Relaxed structures from a DFT study of MoO2(C2H4)F adsorbed on Mo(110)

They can include metastable forms and reference structures, such as a clean host or a free molecule. Learned potentials proposed many of the starting structures, and made any amorphous part.

A slab (C2FH4Mo65O2), relaxed in rev-vdW-DF2 with the first 32 atoms held:
74
Lattice="10.9074 0 0 -3.6358 10.2836 0 0 0 22.5" pbc="T T F"
Mo 0 0 6
Mo 2.727 0 6
Mo 5.454 0 6
Mo 8.181 0 6
Mo -0.909 2.571 6
Mo 1.818 2.571 6
Mo 4.545 2.571 6
Mo 7.272 2.571 6
Mo -1.818 5.142 6
Mo 0.909 5.142 6
Mo 3.636 5.142 6
Mo 6.363 5.142 6
Mo -2.727 7.713 6
Mo 0 7.713 6
Mo 2.727 7.713 6
Mo 5.454 7.713 6
Mo 0.909 1.285 8.226
Mo 3.636 1.285 8.226
Mo 6.363 1.285 8.226
Mo 9.089 1.285 8.226
Mo 0 3.856 8.226
Mo 2.727 3.856 8.226
Mo 5.454 3.856 8.226
Mo 8.181 3.856 8.226
Mo -0.909 6.427 8.226
Mo 1.818 6.427 8.226
Mo 4.545 6.427 8.226
Mo 7.272 6.427 8.226
Mo -1.818 8.998 8.226
Mo 0.909 8.998 8.226
Mo 3.636 8.998 8.226
Mo 6.363 8.998 8.226
Mo 5.479 0.016 10.446
Mo -0.901 2.55 10.449
Mo 4.562 2.582 10.434
Mo 9.085 5.1 10.427
Mo 2.715 0.009 10.459
Mo 1.814 2.557 10.475
Mo 7.276 2.562 10.464
Mo 0.903 5.13 10.477
Mo 3.63 5.144 10.468
Mo 6.361 5.144 10.46
Mo -0.011 7.718 10.477
Mo 2.737 7.716 10.486
Mo 5.457 7.725 10.475
Mo 8.174 7.698 10.455
Mo -3.617 10.267 10.49
Mo 4.561 10.274 10.466
Mo 3.656 1.243 12.636
Mo 6.372 1.275 12.578
Mo 9.084 1.27 12.611
Mo 0.851 1.362 12.629
Mo 2.813 3.843 12.569
Mo 5.481 3.829 12.614
Mo 8.194 3.855 12.558
Mo 4.6 6.369 12.599
Mo 7.29 6.438 12.614
Mo -0.978 6.459 12.592
Mo 6.341 8.977 12.612
Mo 0.897 9.069 12.555
Mo 0.056 3.898 12.705
Mo 3.594 8.9 12.713
Mo 1.915 6.34 12.758
Mo -1.792 9.02 12.819
O 0.364 5.573 14.007
O 1.98 8.039 14.036
C 2.198 0.477 14.351
H 3.153 1.066 14.61
Mo -0.009 7.583 14.593
H 1.339 1.101 14.743
C -1.404 9.414 14.979
H -0.416 9.301 15.555
H -2.227 9.159 15.658
F -1.015 6.989 16.106

A slab (C2FH4Mo65O2), relaxed in rev-vdW-DF2 with the first 32 atoms held:
74
Lattice="10.9074 0 0 -3.6358 10.2836 0 0 0 22.5" pbc="T T F"
Mo 0 0 6
Mo 2.727 0 6
Mo 5.454 0 6
Mo 8.181 0 6
Mo -0.909 2.571 6
Mo 1.818 2.571 6
Mo 4.545 2.571 6
Mo 7.272 2.571 6
Mo -1.818 5.142 6
Mo 0.909 5.142 6
Mo 3.636 5.142 6
Mo 6.363 5.142 6
Mo -2.727 7.713 6
Mo 0 7.713 6
Mo 2.727 7.713 6
Mo 5.454 7.713 6
Mo 0.909 1.285 8.226
Mo 3.636 1.285 8.226
Mo 6.363 1.285 8.226
Mo 9.089 1.285 8.226
Mo 0 3.856 8.226
Mo 2.727 3.856 8.226
Mo 5.454 3.856 8.226
Mo 8.181 3.856 8.226
Mo -0.909 6.427 8.226
Mo 1.818 6.427 8.226
Mo 4.545 6.427 8.226
Mo 7.272 6.427 8.226
Mo -1.818 8.998 8.226
Mo 0.909 8.998 8.226
Mo 3.636 8.998 8.226
Mo 6.363 8.998 8.226
Mo 1.801 2.548 10.428
Mo 9.98 2.581 10.445
Mo -2.722 7.731 10.446
Mo 5.474 7.735 10.445
Mo -0.001 0.003 10.463
Mo 8.179 0.01 10.461
Mo 4.541 2.548 10.461
Mo 7.252 2.584 10.492
Mo 0.888 5.146 10.467
Mo 3.649 5.136 10.474
Mo 6.359 5.14 10.493
Mo 9.081 5.144 10.473
Mo 0.008 7.712 10.47
Mo 2.728 7.715 10.466
Mo -0.892 10.265 10.459
Mo 1.82 10.282 10.47
Mo 0.885 1.269 12.533
Mo 2.683 3.812 12.48
Mo 6.448 1.26 12.603
Mo 9.121 1.289 12.62
Mo 8.274 3.836 12.63
Mo 7.205 6.438 12.636
Mo -0.941 6.502 12.565
Mo -1.807 9.016 12.603
Mo 0.923 9.012 12.614
Mo 3.616 8.977 12.624
Mo 6.33 8.971 12.594
Mo 3.699 1.317 12.672
Mo 0.009 3.92 12.697
Mo 1.773 6.44 12.737
Mo 4.465 6.43 12.67
Mo 5.528 3.883 12.929
O 3.869 2.966 13.968
O 1.544 4.76 14.002
C 7.106 4.852 14.379
Mo 3.588 4.966 14.592
H 7.364 5.953 14.604
H 8.003 4.262 14.744
C 5.852 4.465 15.073
H 5.437 5.336 15.646
H 5.912 3.565 15.7
F 3.177 6.116 16.052

A slab (C2FH4Mo65O2), relaxed in rev-vdW-DF2 with the first 32 atoms held:
74
Lattice="10.9074 0 0 -3.6358 10.2836 0 0 0 22.5" pbc="T T F"
Mo 0 0 6
Mo 2.727 0 6
Mo 5.454 0 6
Mo 8.181 0 6
Mo -0.909 2.571 6
Mo 1.818 2.571 6
Mo 4.545 2.571 6
Mo 7.272 2.571 6
Mo -1.818 5.142 6
Mo 0.909 5.142 6
Mo 3.636 5.142 6
Mo 6.363 5.142 6
Mo -2.727 7.713 6
Mo 0 7.713 6
Mo 2.727 7.713 6
Mo 5.454 7.713 6
Mo 0.909 1.285 8.226
Mo 3.636 1.285 8.226
Mo 6.363 1.285 8.226
Mo 9.089 1.285 8.226
Mo 0 3.856 8.226
Mo 2.727 3.856 8.226
Mo 5.454 3.856 8.226
Mo 8.181 3.856 8.226
Mo -0.909 6.427 8.226
Mo 1.818 6.427 8.226
Mo 4.545 6.427 8.226
Mo 7.272 6.427 8.226
Mo -1.818 8.998 8.226
Mo 0.909 8.998 8.226
Mo 3.636 8.998 8.226
Mo 6.363 8.998 8.226
Mo 5.467 0.02 10.438
Mo -0.895 2.544 10.442
Mo 9.08 5.092 10.408
Mo 5.447 7.712 10.437
Mo 2.721 0.008 10.477
Mo 1.815 2.586 10.454
Mo 4.539 2.578 10.457
Mo 7.267 2.563 10.454
Mo 0.9 5.136 10.485
Mo 6.356 5.147 10.461
Mo 3.628 5.154 10.468
Mo 0.01 7.728 10.497
Mo 2.726 7.714 10.483
Mo 8.173 7.716 10.47
Mo -3.617 10.268 10.469
Mo 4.551 10.274 10.474
Mo 0.885 1.325 12.623
Mo 3.66 1.277 12.601
Mo 6.357 1.3 12.587
Mo 9.044 1.355 12.584
Mo 2.801 3.832 12.584
Mo 8.181 3.843 12.561
Mo 5.464 3.863 12.601
Mo -1.021 6.357 12.575
Mo 4.528 6.448 12.611
Mo 7.247 6.432 12.596
Mo 3.714 9.005 12.587
Mo 6.388 9.029 12.638
Mo 0.898 9.095 12.639
Mo 0.044 3.844 12.692
Mo 1.9 6.422 12.78
Mo -1.793 8.995 12.837
O 0.346 5.444 13.924
O 1.396 7.835 14.238
C -3.054 9.959 14.385
H 0.6 0.787 14.643
Mo -0.487 7.53 14.618
H 6.82 9.621 14.702
C -1.986 9.208 15.163
H -1.325 9.898 15.708
H -2.47 8.492 15.842
F -1.235 6.651 16.14

A slab (C2FH4Mo65O2), relaxed in rev-vdW-DF2 with the first 32 atoms held:
74
Lattice="10.9074 0 0 -3.6358 10.2836 0 0 0 22.5" pbc="T T F"
Mo 0 0 6
Mo 2.727 0 6
Mo 5.454 0 6
Mo 8.181 0 6
Mo -0.909 2.571 6
Mo 1.818 2.571 6
Mo 4.545 2.571 6
Mo 7.272 2.571 6
Mo -1.818 5.142 6
Mo 0.909 5.142 6
Mo 3.636 5.142 6
Mo 6.363 5.142 6
Mo -2.727 7.713 6
Mo 0 7.713 6
Mo 2.727 7.713 6
Mo 5.454 7.713 6
Mo 0.909 1.285 8.226
Mo 3.636 1.285 8.226
Mo 6.363 1.285 8.226
Mo 9.089 1.285 8.226
Mo 0 3.856 8.226
Mo 2.727 3.856 8.226
Mo 5.454 3.856 8.226
Mo 8.181 3.856 8.226
Mo -0.909 6.427 8.226
Mo 1.818 6.427 8.226
Mo 4.545 6.427 8.226
Mo 7.272 6.427 8.226
Mo -1.818 8.998 8.226
Mo 0.909 8.998 8.226
Mo 3.636 8.998 8.226
Mo 6.363 8.998 8.226
Mo 3.626 5.138 10.439
Mo -1.792 5.172 10.435
Mo -2.727 7.719 10.446
Mo 5.459 7.703 10.433
Mo 4.501 10.274 10.445
Mo 0.001 0.002 10.466
Mo 2.734 0 10.459
Mo -0.901 2.608 10.463
Mo 1.805 2.58 10.479
Mo 4.568 2.557 10.499
Mo 7.283 2.556 10.481
Mo 6.369 5.131 10.459
Mo 0.909 5.165 10.455
Mo -0.008 7.725 10.466
Mo 2.712 7.705 10.473
Mo 1.81 10.281 10.481
Mo 9.116 1.16 12.642
Mo 3.558 1.334 12.626
Mo 2.716 3.85 12.605
Mo 5.363 3.897 12.637
Mo 8.15 3.967 12.639
Mo -0.898 6.404 12.58
Mo 1.805 6.372 12.579
Mo 4.547 6.392 12.593
Mo 7.259 6.48 12.583
Mo 3.689 8.919 12.573
Mo 6.389 8.926 12.612
Mo -1.812 9.029 12.615
Mo 0.891 9.092 12.64
Mo 0.972 1.223 12.675
Mo -0.09 3.821 12.717
Mo 6.393 1.254 12.916
O -0.399 2.204 13.936
O 6.756 3.167 13.976
C 2.465 9.709 14.353
H 3.24 8.897 14.589
Mo 8.376 2.179 14.667
H 1.466 9.282 14.689
C 6.467 0.668 15.1
H 5.629 1.204 15.565
H 7.275 0.479 15.832
F 9.25 1.742 16.299

A slab (C2FH4Mo65O2), relaxed in rev-vdW-DF2 with the first 32 atoms held:
74
Lattice="10.9074 0 0 -3.6358 10.2836 0 0 0 22.5" pbc="T T F"
Mo 0 0 6
Mo 2.727 0 6
Mo 5.454 0 6
Mo 8.181 0 6
Mo -0.909 2.571 6
Mo 1.818 2.571 6
Mo 4.545 2.571 6
Mo 7.272 2.571 6
Mo -1.818 5.142 6
Mo 0.909 5.142 6
Mo 3.636 5.142 6
Mo 6.363 5.142 6
Mo -2.727 7.713 6
Mo 0 7.713 6
Mo 2.727 7.713 6
Mo 5.454 7.713 6
Mo 0.909 1.285 8.226
Mo 3.636 1.285 8.226
Mo 6.363 1.285 8.226
Mo 9.089 1.285 8.226
Mo 0 3.856 8.226
Mo 2.727 3.856 8.226
Mo 5.454 3.856 8.226
Mo 8.181 3.856 8.226
Mo -0.909 6.427 8.226
Mo 1.818 6.427 8.226
Mo 4.545 6.427 8.226
Mo 7.272 6.427 8.226
Mo -1.818 8.998 8.226
Mo 0.909 8.998 8.226
Mo 3.636 8.998 8.226
Mo 6.363 8.998 8.226
Mo 8.226 0.015 10.426
Mo 4.547 2.562 10.437
Mo 7.264 2.582 10.43
Mo -1.815 5.146 10.443
Mo 3.601 5.121 10.445
Mo 0.008 0.007 10.49
Mo 5.453 0.003 10.452
Mo -0.891 2.588 10.469
Mo 1.829 2.558 10.471
Mo 0.895 5.145 10.475
Mo 6.356 5.152 10.457
Mo 0.009 7.703 10.468
Mo 2.722 7.674 10.469
Mo 5.451 7.725 10.478
Mo 8.154 7.722 10.506
Mo -0.91 10.277 10.469
Mo 3.632 1.264 12.614
Mo 6.324 1.346 12.614
Mo 9.032 1.366 12.556
Mo 2.71 3.806 12.552
Mo 5.477 3.797 12.573
Mo -0.002 3.898 12.575
Mo 8.171 3.895 12.597
Mo 4.549 6.3 12.632
Mo -0.883 6.436 12.622
Mo 7.337 6.385 12.646
Mo -1.76 8.951 12.616
Mo 0.888 9.014 12.616
Mo 3.629 9.148 12.616
Mo 0.911 1.188 12.653
Mo 1.871 6.504 12.749
Mo 6.355 9.005 12.951
O 5.955 7.127 13.986
C 10.234 0.582 14.349
O 3.267 6.394 14.3
H 9.462 1.417 14.541
H 0.322 0.995 14.709
Mo 4.25 8.101 14.65
C 6.169 9.649 15.092
H 6.948 9.124 15.659
H 5.28 9.861 15.723
F 3.16 8.784 16.05
